Relaxed surfaces of Al3Os2Ge2Re (P4/mmm)

Miller indices refer to the conventional cell with roughly a = 3.2 Å, c = 11.2 Å. A slab's termination, or an adsorbate's site, needn't be the most stable one. Unless it was free, the lattice is the bulk crystal's, which may come from another functional.

A (001) slab (3 Al, 2 Ge, 2 Os and 1 Re atoms), relaxed in r2SCAN with the first 4 atoms held:
8
Lattice="3.1726 0 0 0 3.1726 0 0 0 24.1425" pbc="T T F"
Ge 1.586 1.586 10.033
Al 0 0 11.492
Os 1.586 1.586 12.685
Al 0 0 14.187
Ge 1.586 1.586 7.256
Re 0 0 8.757
Os 1.586 1.586 15.683
Al 0 0 16.842

A (110) slab (15 Al, 10 Ge, 10 Os and 5 Re atoms), relaxed in r2SCAN:
40
Lattice="4.4868 0 0 0 11.0815 0 0 0 23.4936" pbc="T T F"
Ge 0 4.132 7.101
Ge 0 6.95 7.101
Al 2.243 2.671 7.195
Al 2.243 8.41 7.195
Al 2.243 0 7.34
Os 0 1.379 7.408
Re 2.243 5.541 7.367
Os 0 9.703 7.408
Al 0 2.73 9.472
Ge 2.243 4.163 9.471
Re 0 5.541 9.488
Ge 2.243 6.919 9.471
Al 0 8.352 9.472
Al 0 0 9.592
Os 2.243 1.52 9.553
Os 2.243 9.562 9.553
Al 2.243 0 11.747
Os 0 1.517 11.747
Al 2.243 2.741 11.747
Ge 0 4.171 11.747
Re 2.243 5.541 11.747
Ge 0 6.911 11.747
Al 2.243 8.341 11.747
Os 0 9.564 11.747
Al 0 0 13.901
Os 2.243 1.52 13.94
Os 2.243 9.562 13.94
Al 0 2.73 14.021
Ge 2.243 4.163 14.023
Re 0 5.541 14.006
Ge 2.243 6.919 14.023
Al 0 8.352 14.021
Os 0 1.379 16.085
Re 2.243 5.541 16.127
Os 0 9.703 16.085
Al 2.243 0 16.153
Al 2.243 2.671 16.298
Al 2.243 8.41 16.298
Ge 0 4.132 16.393
Ge 0 6.95 16.393
